Relaxed crystal structures

GeIrO4 (R-3m), relaxed in r2SCAN:
{"group": "R-3m", "cell": {"a": 3.001, "c": 27.087}, "sites": [["Ge", "3a", 0, 0, 0], ["Ir", "3b", 0, 0, 0.5], ["O", "6c", 0, 0, 0.1308], ["O", "6c", 0, 0, 0.2998]]}

GeIrO4 (P-421m), relaxed in r2SCAN:
{"group": "P-42_1m", "cell": {"a": 4.453, "c": 6.065}, "sites": [["Ge", "2c", 0, 0.5, 0.1187], ["Ir", "2c", 0, 0.5, 0.6266], ["O", "4e", 0.303, 0.803, 0.1137], ["O", "4e", 0.3094, 0.8094, 0.6345]]}

GeIrO4 (P21/c), relaxed in r2SCAN:
{"group": "P2_1/c", "cell": {"a": 6.05, "b": 4.479, "c": 5.365, "beta": 124.23}, "sites": [["Ir", "2a", 0, 0, 0], ["Ge", "2b", 0.5, 0, 0], ["O", "4e", 0.1603, 0.3163, 0.3003], ["O", "4e", 0.6416, 0.2991, 0.3108]]}

GeIrO4 (Cmmm), relaxed in r2SCAN:
{"group": "Cmmm", "cell": {"a": 6.299, "b": 6.304, "c": 39.218}, "sites": [["Ge", "2a", 0, 0, 0], ["Ge", "4l", 0, 0.5, 0.0364], ["Ge", "4k", 0, 0, 0.0728], ["Ge", "4l", 0, 0.5, 0.1091], ["Ge", "4k", 0, 0, 0.1456], ["Ge", "4l", 0, 0.5, 0.1817], ["Ge", "4k", 0, 0, 0.2185], ["Ir", "4l", 0, 0.5, 0.2577], ["Ir", "4k", 0, 0, 0.2973], ["Ir", "4l", 0, 0.5, 0.3381], ["Ir", "4k", 0, 0, 0.3785], ["Ir", "4l", 0, 0.5, 0.419], ["Ir", "4k", 0, 0, 0.4595], ["Ir", "2c", 0.5, 0, 0.5], ["O", "4g", 0.3068, 0, 0], ["O", "8n", 0, 0.1931, 0.0364], ["O", "8o", 0.3068, 0, 0.0727], ["O", "8n", 0, 0.1931, 0.1092], ["O", "8o", 0.3067, 0, 0.1454], ["O", "8n", 0, 0.1933, 0.1821], ["O", "8o", 0.3036, 0, 0.2178], ["O", "8n", 0, 0.1891, 0.2565], ["O", "8o", 0.3083, 0, 0.2977], ["O", "8n", 0, 0.1905, 0.3381], ["O", "8o", 0.3094, 0, 0.3785], ["O", "8n", 0, 0.1906, 0.419], ["O", "8o", 0.3094, 0, 0.4595], ["O", "4j", 0, 0.1906, 0.5]]}

GeIrO4 (P2/c), relaxed in r2SCAN:
{"group": "P2/c", "cell": {"a": 4.365, "b": 5.423, "c": 5.045, "beta": 90.18}, "sites": [["Ge", "2e", 0, 0.1437, 0.25], ["Ir", "2f", 0.5, 0.6495, 0.25], ["O", "4g", 0.2241, 0.1087, 0.9274], ["O", "4g", 0.2561, 0.383, 0.4101]]}

GeIrO4 (P21/c), relaxed in r2SCAN:
{"group": "P2_1/c", "cell": {"a": 33.479, "b": 4.463, "c": 5.373, "beta": 116.36}, "sites": [["Ge", "4e", 0.0397, 0.4997, -0.0374], ["Ge", "4e", 0.1192, -0.0008, 0.3878], ["Ge", "4e", 0.1984, 0.004, 0.3108], ["Ir", "4e", 0.2823, 0.0019, 0.2309], ["Ir", "4e", 0.3692, -0.0006, 0.1366], ["Ir", "4e", 0.4564, 0.0002, 0.0455], ["O", "4e", 0.064, 0.1928, 0.247], ["O", "4e", 0.0155, 0.807, 0.6782], ["O", "4e", 0.1432, 0.1942, 0.172], ["O", "4e", 0.0949, 0.8066, 0.6032], ["O", "4e", 0.2228, 0.2994, 0.6006], ["O", "4e", 0.1746, 0.8057, 0.5274], ["O", "4e", 0.3094, 0.3116, 0.5081], ["O", "4e", 0.2548, 0.6845, 0.9526], ["O", "4e", 0.3966, 0.3097, 0.4167], ["O", "4e", 0.3421, 0.6903, 0.8574], ["O", "4e", 0.4838, 0.3102, 0.3251], ["O", "4e", 0.4291, 0.6898, 0.7658]]}

PtGeO4 (Cmmm), no spin, relaxed in r2SCAN:
{"group": "Cmmm", "cell": {"a": 6.339, "b": 6.338, "c": 39.285}, "sites": [["Ge", "2a", 0, 0, 0], ["Ge", "4l", 0, 0.5, 0.0362], ["Ge", "4k", 0, 0, 0.0724], ["Ge", "4l", 0, 0.5, 0.1085], ["Ge", "4k", 0, 0, 0.1449], ["Ge", "4l", 0, 0.5, 0.1807], ["Ge", "4k", 0, 0, 0.2176], ["Pt", "4l", 0, 0.5, 0.2561], ["Pt", "4k", 0, 0, 0.2961], ["Pt", "4l", 0, 0.5, 0.3371], ["Pt", "4k", 0, 0, 0.3777], ["Pt", "4l", 0, 0.5, 0.4185], ["Pt", "4k", 0, 0, 0.4592], ["Pt", "2c", 0.5, 0, 0.5], ["O", "4g", 0.3074, 0, 0], ["O", "8n", 0, 0.1926, 0.0362], ["O", "8o", 0.3074, 0, 0.0724], ["O", "8n", 0, 0.1926, 0.1086], ["O", "8o", 0.3073, 0, 0.1447], ["O", "8n", 0, 0.1925, 0.1812], ["O", "8o", 0.3041, 0, 0.2163], ["O", "8n", 0, 0.187, 0.2549], ["O", "8o", 0.31, 0, 0.2965], ["O", "8n", 0, 0.1893, 0.3369], ["O", "8o", 0.3103, 0, 0.3777], ["O", "8n", 0, 0.1895, 0.4184], ["O", "8o", 0.3105, 0, 0.4592], ["O", "4j", 0, 0.1895, 0.5]]}

PtGeO4 (P-421m), no spin, relaxed in r2SCAN:
{"group": "P-42_1m", "cell": {"a": 4.478, "c": 6.046}, "sites": [["Ge", "2c", 0, 0.5, 0.1213], ["Pt", "2c", 0, 0.5, 0.6291], ["O", "4e", 0.3046, 0.8046, 0.1112], ["O", "4e", 0.3127, 0.8127, 0.6371]]}

GeIrO4 (P21/c), relaxed in HSE06:
{"group": "P2_1/c", "cell": {"a": 6.026, "b": 4.461, "c": 5.36, "beta": 124.14}, "sites": [["Ir", "2a", 0, 0, 0], ["Ge", "2b", 0.5, 0, 0], ["O", "4e", 0.161, 0.3135, 0.3008], ["O", "4e", 0.643, 0.2995, 0.3124]]}

GeIrO4 (P-421m), relaxed in r2SCAN:
{"group": "P-42_1m", "cell": {"a": 4.456, "c": 36.206}, "sites": [["Ge", "2c", 0, 0.5, 0.0197], ["Ge", "2c", 0, 0.5, 0.0984], ["Ge", "2c", 0, 0.5, 0.1772], ["Ge", "2c", 0, 0.5, 0.783], ["Ge", "2c", 0, 0.5, 0.862], ["Ge", "2c", 0, 0.5, 0.9409], ["Ir", "2c", 0, 0.5, 0.2594], ["Ir", "2c", 0, 0.5, 0.3466], ["Ir", "2c", 0, 0.5, 0.4342], ["Ir", "2c", 0, 0.5, 0.5219], ["Ir", "2c", 0, 0.5, 0.6097], ["Ir", "2c", 0, 0.5, 0.6977], ["O", "4e", 0.189, 0.689, 0.7418], ["O", "4e", 0.1906, 0.6906, 0.3903], ["O", "4e", 0.1906, 0.6906, 0.4781], ["O", "4e", 0.1905, 0.6905, 0.5658], ["O", "4e", 0.1903, 0.6903, 0.6535], ["O", "4e", 0.1917, 0.6917, 0.3028], ["O", "4e", 0.1932, 0.6932, 0.0591], ["O", "4e", 0.1933, 0.6933, 0.1378], ["O", "4e", 0.1934, 0.6934, 0.8225], ["O", "4e", 0.1931, 0.6931, 0.9015], ["O", "4e", 0.1932, 0.6932, 0.9803], ["O", "4e", 0.1964, 0.6964, 0.2162]]}
